Relaxed surfaces of PbCd2As2 (P-3m1)

Miller indices refer to the conventional cell with roughly a = 4.4 Å, c = 7.2 Å. A slab's termination, or an adsorbate's site, needn't be the most stable one. Unless it was free, the lattice is the bulk crystal's, which may come from another functional.

A (0001) slab (8 As, 8 Cd and 4 Pb atoms), relaxed in r2SCAN+rVV10:
20
Lattice="4.4493 0 0 0 7.7063 0 0 0 28.9898" pbc="T T F"
Pb 0 0.049 7.495
As 0 2.44 9.02
As 2.225 6.495 8.953
Cd 0 4.993 9.676
Cd 2.225 1.373 9.998
Cd 2.225 6.478 11.759
Cd 0 2.483 11.855
As 0 5.131 12.481
As 2.225 1.257 12.888
Pb 2.225 3.857 14.429
Pb 0 7.703 14.561
As 0 2.596 16.102
As 2.225 6.428 16.508
Cd 2.225 1.37 17.135
Cd 0 5.082 17.231
Cd 0 2.48 18.992
Cd 2.225 6.566 19.313
As 2.225 1.413 19.97
As 0 5.064 20.037
Pb 2.225 3.804 21.495

A (0001) slab (4 As, 4 Cd and 2 Pb atoms), relaxed in r2SCAN+rVV10:
10
Lattice="4.4493 0 0 -2.2246 3.8532 0 0 0 27.0614" pbc="T T F"
Cd 0 2.569 7.418
As 2.225 1.284 7.943
Pb 0 0 9.868
As 0 2.569 11.658
Cd 2.225 1.284 12.568
Cd 0 2.569 14.493
As 2.225 1.284 15.404
Pb 0 0 17.193
As 0 2.569 19.118
Cd 2.225 1.284 19.643

A (01-11) slab (10 As, 10 Cd and 5 Pb atoms), relaxed in r2SCAN+rVV10:
25
Lattice="4.4493 0 0 -2.2246 8.2411 0 0 0 30.0812" pbc="T T F"
Cd 2.225 4.708 7.66
As 0 6.075 7.829
Pb 0 0.139 8.356
As 2.225 2.144 8.477
Cd 0 3.547 9.352
Cd 0 6.466 10.516
As 2.225 7.906 11.264
Pb 2.225 1.85 11.524
As 0 4.013 11.998
Cd 2.225 5.415 12.646
Cd 0 0.058 14.005
As 2.225 1.407 14.752
Pb 0 3.603 15.041
As 2.225 5.799 15.33
Cd 0 7.149 16.076
Cd 2.225 1.791 17.436
As 0 3.194 18.084
Pb 2.225 5.356 18.557
As 0 7.542 18.817
Cd 0 0.74 19.565
Cd 0 3.659 20.729
As 2.225 5.062 21.604
Pb 0 7.067 21.726
As 0 1.131 22.252
Cd 2.225 2.499 22.421

A (01-12) slab (24 As, 24 Cd and 12 Pb atoms), relaxed in r2SCAN+rVV10:
60
Lattice="8.8985 0 0 0 10.6046 0 0 0 30.3017" pbc="T T F"
Pb 0 10.474 7.433
As 2.064 8.443 7.529
As 6.835 8.443 7.529
Cd 0 6.863 7.868
Cd 4.449 7.427 7.878
As 4.449 5.058 9.259
As 0 4.799 9.526
Cd 2.204 6.478 9.818
Cd 6.695 6.478 9.818
Cd 2.274 9.686 9.945
Cd 6.625 9.686 9.945
Pb 2.273 2.911 9.994
Pb 6.625 2.911 9.994
As 4.449 0.63 10.218
As 0 0.694 10.222
As 2.211 7.807 12.151
As 6.688 7.807 12.151
Cd 0 9.386 12.242
Cd 4.449 9.371 12.307
Pb 0 5.661 12.448
Pb 4.449 5.69 12.377
Cd 4.449 1.801 12.651
Cd 0 1.974 12.714
As 2.268 3.439 12.906
As 6.631 3.439 12.906
As 0 10.591 14.686
As 4.449 10.517 14.797
Cd 2.248 1.458 14.977
Cd 6.65 1.458 14.977
Pb 2.223 8.4 15.151
Pb 6.675 8.4 15.151
Cd 2.248 4.738 15.325
Cd 6.65 4.738 15.325
As 4.449 6.283 15.505
As 0 6.209 15.616
As 2.268 2.757 17.396
As 6.631 2.757 17.396
Cd 0 4.222 17.588
Cd 4.449 4.395 17.651
Pb 0 0.535 17.853
Pb 4.449 0.506 17.925
Cd 4.449 7.43 17.994
Cd 0 7.414 18.059
As 2.211 8.993 18.151
As 6.688 8.993 18.151
As 0 5.502 20.079
As 4.449 5.566 20.083
Pb 2.273 3.285 20.308
Pb 6.625 3.285 20.308
Cd 2.274 7.114 20.357
Cd 6.625 7.114 20.357
Cd 2.204 10.323 20.483
Cd 6.695 10.323 20.483
As 0 1.397 20.776
As 4.449 1.138 21.043
Cd 4.449 9.374 22.423
Cd 0 9.938 22.434
As 2.064 8.358 22.772
As 6.835 8.358 22.772
Pb 0 6.326 22.869

A (10-10) slab (16 As, 16 Cd and 8 Pb atoms), relaxed in r2SCAN+rVV10:
40
Lattice="4.4493 0 0 0 14.5698 0 0 0 29.8327" pbc="T T F"
Pb 0 0.226 7.595
As 2.225 9.046 8.267
As 2.225 1.859 8.464
Cd 2.225 4.516 8.671
Cd 2.225 11.573 9.067
Cd 0 9.507 9.519
As 0 5.517 9.639
As 0 12.93 9.722
Cd 0 2.706 9.999
Pb 2.225 7.456 10.831
Pb 2.225 0.122 11.193
Cd 0 4.735 12.266
As 0 9.136 12.278
Cd 0 11.92 12.299
As 0 1.782 12.474
As 2.225 5.541 13.583
Cd 2.225 9.969 13.608
As 2.225 12.786 13.636
Cd 2.225 2.735 13.725
Pb 0 7.346 14.792
Pb 0 14.508 15.04
Cd 2.225 4.55 16.108
As 2.225 1.743 16.25
As 2.225 9.069 16.196
Cd 2.225 11.886 16.225
As 0 5.503 17.358
Cd 0 9.935 17.534
Cd 0 2.55 17.567
As 0 12.719 17.554
Pb 2.225 7.163 18.64
Pb 2.225 14.398 19.002
Cd 0 4.578 19.833
As 0 8.925 20.111
As 0 1.767 20.194
Cd 0 12.347 20.314
Cd 2.225 10.281 20.765
Cd 2.225 2.769 21.161
As 2.225 5.426 21.369
As 2.225 12.809 21.565
Pb 0 7.059 22.238
